Relaxed structures: Fm-3m CaSe(100) on P63/mmc YCuO2(11-20)

4 cells of CaSe(100) on 1 of YCuO2(11-20), with [001] along [1-100]; the film is strained by +2.9% and −4.2% in the plane and +0.5% along its normal. The learned potential PET-MAD placed the film on the substrate, for up to three pairs of terminations. DFT then relaxed up to 6 Å on each side of the interface, with the rest of the substrate held and the rest of the film rigid, and the same atoms of each slab alone.

The interface (28 Ca, 22 Cu, 44 O, 28 Se and 22 Y atoms), relaxed in r2SCAN+rVV10:
144
Lattice="6.0948 0 0 0 11.3472 0 0 0 51.2" pbc="T T F"
O 4.213 1.042 6.57
O 4.219 4.618 6.58
Y 6.092 5.678 6.636
O 1.883 6.714 6.572
O 1.874 10.29 6.583
Y 6.092 11.343 6.639
Cu 4.247 2.83 6.676
Cu 1.859 8.502 6.679
Y 3.046 0 8.138
Y 3.046 5.668 8.139
O 0.992 1.038 8.236
O 0.99 4.637 8.236
O 5.099 6.71 8.237
O 5.1 10.308 8.241
Cu 0.941 2.838 8.277
Cu 5.145 8.509 8.281
Y 0 0.001 10.03
O 4.061 1.022 9.984
Cu 4.072 2.836 9.97
O 4.062 4.65 9.987
Y 6.094 5.674 10.03
O 2.033 6.694 9.984
Cu 2.027 8.509 9.968
O 2.033 10.323 9.986
Y 3.047 0 11.747
O 1.016 1.024 11.747
Cu 1.016 2.837 11.747
O 1.016 4.649 11.747
Y 3.047 5.674 11.747
O 5.079 6.698 11.747
Cu 5.079 8.51 11.747
O 5.079 10.323 11.747
Y 0 0 13.507
O 4.063 1.024 13.507
Cu 4.063 2.837 13.507
O 4.063 4.649 13.507
Y 0 5.674 13.507
O 2.032 6.698 13.507
Cu 2.032 8.51 13.507
O 2.032 10.323 13.507
Y 3.047 0 15.266
O 1.016 1.024 15.266
Cu 1.016 2.837 15.266
O 1.016 4.649 15.266
Y 3.047 5.674 15.266
O 5.079 6.698 15.266
Cu 5.079 8.51 15.266
O 5.079 10.323 15.266
Y 0 0 17.026
O 4.063 1.024 17.026
Cu 4.063 2.837 17.026
O 4.063 4.649 17.026
Y 0 5.674 17.026
O 2.032 6.698 17.026
Cu 2.032 8.51 17.026
O 2.032 10.323 17.026
Y 3.047 0 18.785
O 1.016 1.024 18.785
Cu 1.016 2.837 18.785
O 1.016 4.649 18.785
Y 3.047 5.674 18.785
O 5.079 6.698 18.785
Cu 5.079 8.51 18.785
O 5.079 10.323 18.785
Y 6.093 0 20.516
O 4.063 1.025 20.55
O 4.063 4.645 20.548
Y 6.093 5.672 20.516
O 2.027 6.7 20.548
Cu 2.018 8.509 20.549
O 2.027 10.318 20.545
Cu 4.07 2.835 20.552
O 1.005 1.037 22.291
Cu 0.979 2.833 22.269
O 1.004 4.629 22.287
O 5.087 6.71 22.292
Cu 5.115 8.506 22.273
O 5.087 10.303 22.288
Y 3.043 5.673 22.367
Y 3.044 11.339 22.367
Y 6.09 5.662 23.933
Y 6.09 11.344 23.933
O 4.112 0.984 24.054
Cu 4.1 2.831 24.141
O 4.109 4.677 24.052
O 1.97 6.656 24.056
Cu 1.982 8.504 24.145
O 1.972 10.352 24.054
Ca 3.037 5.667 26.059
Ca 3.038 11.339 26.059
Se 2.839 2.829 26.693
Se 6.082 5.666 26.747
Se 3.226 8.502 26.698
Se 6.083 11.338 26.747
Ca 5.935 2.828 26.947
Ca 0.129 8.502 26.948
Ca 2.973 2.828 29.684
Se 6.025 2.828 29.745
Se 3.028 5.665 29.674
Se 0.031 8.502 29.746
Ca 3.083 8.502 29.685
Se 3.028 11.339 29.674
Ca 6.075 5.665 29.764
Ca 6.075 11.338 29.764
Se 3.028 2.828 32.676
Ca 6.075 2.828 32.676
Ca 3.028 5.665 32.676
Se 6.075 5.665 32.676
Se 3.028 8.502 32.676
Ca 6.075 8.502 32.676
Ca 3.028 11.338 32.676
Se 6.075 11.338 32.676
Ca 3.028 2.828 35.651
Se 6.075 2.828 35.651
Se 3.028 5.665 35.651
Ca 6.075 5.665 35.651
Ca 3.028 8.502 35.651
Se 6.075 8.502 35.651
Se 3.028 11.338 35.651
Ca 6.075 11.338 35.651
Se 3.028 2.828 38.625
Ca 6.075 2.828 38.625
Ca 3.028 5.665 38.625
Se 6.075 5.665 38.625
Se 3.028 8.502 38.625
Ca 6.075 8.502 38.625
Ca 3.028 11.338 38.625
Se 6.075 11.338 38.625
Ca 3.034 2.829 41.611
Se 6.075 2.829 41.568
Se 3.028 5.666 41.568
Ca 6.081 5.665 41.611
Ca 3.034 8.502 41.611
Se 6.075 8.503 41.568
Se 3.028 11.34 41.568
Ca 6.081 11.339 41.611
Ca 6.079 2.83 44.468
Ca 3.032 5.667 44.468
Ca 6.079 8.504 44.468
Ca 3.032 11.341 44.468
Se 3.031 2.831 44.587
Se 6.078 5.668 44.587
Se 3.031 8.504 44.587
Se 6.078 11.341 44.587

The strained slab of Fm-3m CaSe(100) alone (28 Ca and 28 Se atoms), relaxed in r2SCAN+rVV10:
56
Lattice="6.0948 0 0 0 11.3472 0 0 0 32" pbc="T T F"
Se 2.999 2.827 7.064
Se 6.046 5.663 7.064
Se 2.998 8.5 7.064
Se 6.046 11.337 7.063
Ca 6.048 2.826 7.184
Ca 3.001 5.663 7.183
Ca 6.049 8.5 7.184
Ca 3.001 11.336 7.183
Ca 2.998 2.825 10.04
Ca 6.047 5.662 10.039
Ca 2.999 8.498 10.039
Ca 6.047 11.335 10.039
Se 6.045 2.826 10.082
Se 2.997 5.663 10.082
Se 6.045 8.499 10.082
Se 2.997 11.336 10.082
Se 2.996 2.824 13.026
Ca 6.044 2.824 13.026
Ca 2.996 5.661 13.026
Se 6.044 5.661 13.026
Se 2.996 8.498 13.026
Ca 6.044 8.498 13.026
Ca 2.996 11.335 13.026
Se 6.044 11.335 13.026
Ca 2.996 2.824 16.001
Se 6.044 2.824 16.001
Se 2.996 5.661 16.001
Ca 6.044 5.661 16.001
Ca 2.996 8.498 16.001
Se 6.044 8.498 16.001
Se 2.996 11.335 16.001
Ca 6.044 11.335 16.001
Se 2.996 2.824 18.975
Ca 6.044 2.824 18.975
Ca 2.996 5.661 18.975
Se 6.044 5.661 18.975
Se 2.996 8.498 18.975
Ca 6.044 8.498 18.975
Ca 2.996 11.335 18.975
Se 6.044 11.335 18.975
Se 6.044 2.826 21.918
Se 2.996 5.662 21.918
Se 6.044 8.499 21.918
Se 2.996 11.336 21.918
Ca 3.003 2.825 21.961
Ca 6.05 5.662 21.961
Ca 3.003 8.498 21.961
Ca 6.05 11.335 21.961
Ca 6.048 2.826 24.817
Ca 3.001 5.663 24.817
Ca 6.048 8.5 24.817
Ca 3.001 11.337 24.817
Se 2.999 2.827 24.937
Se 6.047 5.664 24.937
Se 2.999 8.501 24.937
Se 6.047 11.337 24.937
